Relaxed structures: Fm-3m PrH2(110) on Fm-3m SrO(100)

6 cells of PrH2(110) on 10 of SrO(100), with [1-10] along [01-2]; the film is strained by +3.9% and −2.1% in the plane and −1.2% along its normal. The learned potential PET-MAD placed the film on the substrate, for up to three pairs of terminations. DFT then relaxed up to 6 Å on each side of the interface, with the rest of the substrate held and the rest of the film rigid, and the same atoms of each slab alone.

The strained slab of Fm-3m PrH2(110) alone (72 H and 36 Pr atoms), relaxed in r2SCAN+rVV10:
108
Lattice="3.6408 10.9224 0 -10.9224 3.6408 0 0 0 24" pbc="T T F"
H -1.792 2.259 7.147
H -4.419 3.135 7.147
H -7.253 4.08 7.147
H -9.881 4.955 7.147
H -0.578 5.9 7.147
H -3.206 6.776 7.147
H -6.04 7.72 7.148
H -8.667 8.597 7.147
H 0.635 9.541 7.147
H -1.992 10.417 7.147
H -4.826 11.361 7.147
H -7.453 12.237 7.147
Pr -2.498 4.518 7.387
Pr -7.96 6.338 7.387
Pr -1.285 8.158 7.387
Pr -6.746 9.979 7.387
Pr -0.072 11.799 7.387
Pr -5.532 13.619 7.387
Pr -0.374 1.787 9.101
Pr -5.836 3.607 9.101
H -1.116 4.057 9.113
H -3.881 4.979 9.113
Pr 0.839 5.428 9.101
H -6.577 5.877 9.113
H -9.342 6.799 9.113
Pr -4.622 7.248 9.101
H 0.098 7.698 9.113
H -2.668 8.619 9.113
Pr 2.053 9.069 9.101
H -5.363 9.518 9.113
H -8.129 10.44 9.113
Pr -3.408 10.889 9.101
H 1.312 11.338 9.113
H -1.454 12.26 9.113
H -4.149 13.159 9.113
H -6.915 14.081 9.113
H -1.715 2.234 11.077
H -4.494 3.161 11.077
H -7.176 4.055 11.077
Pr -2.498 4.518 11.069
H -9.955 4.981 11.077
H -0.501 5.875 11.077
Pr -7.959 6.338 11.069
H -3.281 6.802 11.077
H -5.962 7.695 11.077
Pr -1.284 8.159 11.069
H -8.742 8.622 11.077
H 0.713 9.516 11.077
Pr -6.745 9.979 11.069
H -2.067 10.442 11.077
H -4.749 11.336 11.077
Pr -0.07 11.799 11.069
H -7.528 12.263 11.077
Pr -5.532 13.62 11.069
Pr -0.372 1.787 12.993
Pr -5.833 3.607 12.993
H -1.181 4.079 13.001
H -3.817 4.958 12.999
Pr 0.841 5.427 12.993
H -6.642 5.9 13.001
H -9.279 6.779 12.999
Pr -4.62 7.248 12.993
H 0.033 7.72 13.001
H -2.604 8.599 12.999
Pr 2.055 9.068 12.993
H -5.429 9.54 13.001
H -8.065 10.419 12.999
Pr -3.406 10.888 12.993
H 1.246 11.361 13.001
H -1.39 12.24 12.999
H -4.215 13.181 13.001
H -6.851 14.06 12.999
H -1.738 2.24 14.982
H -4.478 3.156 14.982
H -7.199 4.061 14.982
Pr -2.498 4.516 15.026
H -9.939 4.977 14.982
H -0.524 5.881 14.982
Pr -7.959 6.337 15.026
H -3.264 6.797 14.982
H -5.985 7.701 14.982
Pr -1.285 8.157 15.026
H -8.725 8.617 14.982
H 0.69 9.522 14.982
Pr -6.746 9.978 15.026
H -2.05 10.438 14.982
H -4.772 11.342 14.982
Pr -0.071 11.798 15.026
H -7.512 12.258 14.982
Pr -5.532 13.618 15.026
Pr -0.377 1.786 16.776
Pr -5.838 3.607 16.776
Pr 0.836 5.427 16.776
Pr -4.625 7.248 16.776
Pr 2.05 9.068 16.776
Pr -3.411 10.889 16.776
H -1.076 4.039 17.032
H -3.931 4.991 17.017
H -6.537 5.859 17.032
H -9.392 6.812 17.017
H 0.138 7.68 17.032
H -2.717 8.632 17.017
H -5.324 9.5 17.032
H -8.179 10.453 17.017
H 1.351 11.321 17.032
H -1.504 12.273 17.017
H -4.11 13.141 17.032
H -6.965 14.093 17.017
